Relaxed structures: CaSnO3/PbTiO3 on Sr0.5Ca0.5HfO3(001)

Each layer is strained to the substrate's lattice, and an alloy is one ordered cell. In a superlattice, the layers' middles were held while the interfaces relaxed.

Bulk PbTiO3, strained in its (001) plane, started from a⁻a⁻c⁻ tilts (PbTiO3), relaxed in r2SCAN:
{"group": "Imma", "cell": {"a": 5.71, "b": 7.704, "c": 5.71}, "sites": [["O", "4e", 0, 0.25, 0.9707], ["O", "8g", 0.25, 0.0176, 0.25], ["Pb", "4e", 0, 0.25, 0.4928], ["Ti", "4a", 0, 0, 0]]}

A superlattice of the two layers (11 Ca, 72 O, 13 Pb, 11 Sn and 13 Ti atoms), relaxed in r2SCAN:
120
Lattice="5.71 0 0 0 5.71 0 0 0 46.4749" pbc="T T T"
Ti 2.817 2.759 0.099
Sn 0 5.658 0.077
O 4.103 1.356 0.376
O 4.392 4.138 0.399
Ca 5.671 2.624 1.921
O 2.348 3.012 1.947
Ca 2.887 5.414 1.925
O 0.555 0.225 2.002
O 3.982 1.131 3.501
O 4.564 3.998 3.494
Sn 5.69 0.002 3.925
Sn 2.863 2.842 3.915
O 1.151 1.688 4.328
O 1.697 4.534 4.298
Ca 2.784 0.269 5.839
Ca 0.065 3.126 5.85
O 3.458 2.622 5.855
O 5.103 5.473 5.859
O 1.155 1.691 7.38
O 1.7 4.546 7.38
Sn 0 0 7.794
Sn 2.855 2.855 7.794
O 4.01 1.164 8.209
O 4.555 4.019 8.209
O 0.596 0.226 9.743
Ca 5.648 2.582 9.743
O 2.259 3.081 9.743
Ca 2.917 5.437 9.743
O 4.01 1.164 11.277
O 4.555 4.019 11.277
Sn 0 0 11.691
Sn 2.855 2.855 11.691
O 1.155 1.691 12.106
O 1.7 4.546 12.106
Ca 2.793 0.273 13.64
O 3.451 2.629 13.64
Ca 0.062 3.128 13.64
O 5.114 5.484 13.64
O 1.154 1.689 15.156
O 1.697 4.55 15.18
Sn 5.703 0.009 15.583
Sn 2.851 2.852 15.58
O 4.002 1.163 15.999
O 4.548 4.025 16.009
O 0.579 0.248 17.526
O 2.253 3.062 17.518
Ca 2.899 5.427 17.524
Ca 5.636 2.606 17.558
O 3.998 1.182 19.077
O 4.503 4.05 19.096
Sn 5.695 0.009 19.465
Sn 2.815 2.844 19.469
O 1.648 4.527 19.783
O 1.084 1.742 19.877
Pb 2.798 0.164 21.489
O 3.308 2.77 21.452
Ca 0.007 3.118 21.531
O 5.37 5.517 21.474
O 1.296 1.442 23.122
O 1.491 4.214 23.154
Ti 5.67 0.197 23.341
Ti 2.908 3.037 23.335
O 4.242 1.328 23.523
O 4.335 4.162 23.528
Pb 2.855 0.296 25.322
O 2.678 2.718 25.28
Pb 0.05 3.149 25.287
O 0.189 5.584 25.278
O 4.286 1.341 27.094
O 4.284 4.204 27.094
Ti 0.002 0.177 27.205
Ti 2.874 3.037 27.204
O 1.43 1.332 27.335
O 1.437 4.192 27.333
O 3.016 2.757 29.136
O 5.553 5.613 29.137
Pb 2.838 0.22 29.159
Pb 0.036 3.076 29.152
O 1.427 1.428 30.929
O 1.428 4.283 30.929
Ti 0 0 31.065
Ti 2.855 2.855 31.065
O 4.282 1.427 31.201
O 4.283 4.282 31.201
O 0.168 0 32.992
Pb 2.897 0 32.992
O 2.687 2.855 32.992
Pb 5.668 2.855 32.992
O 4.282 1.427 34.782
O 4.283 4.282 34.782
Ti 0 0 34.918
Ti 2.855 2.855 34.918
O 1.427 1.428 35.054
O 1.428 4.283 35.054
Pb 2.813 0 36.844
O 5.542 0 36.844
Pb 0.042 2.855 36.844
O 3.023 2.855 36.844
O 1.42 4.381 38.65
O 1.433 1.524 38.653
Ti 2.882 2.693 38.776
Ti 5.686 5.551 38.763
O 4.275 1.49 38.878
O 4.291 4.347 38.877
O 0.153 0.137 40.704
Pb 0.05 2.567 40.689
O 2.701 3 40.704
Pb 2.82 5.41 40.694
O 4.291 1.523 42.497
O 4.285 4.369 42.509
Ti 5.68 5.549 42.619
O 1.425 1.556 42.74
Ti 2.889 2.682 42.656
O 1.421 4.404 42.754
O 5.496 0.168 44.537
Pb 0.028 2.656 44.505
Pb 2.814 5.447 44.534
O 3.058 2.967 44.578
O 1.29 1.66 46.33
O 1.642 4.459 46.333
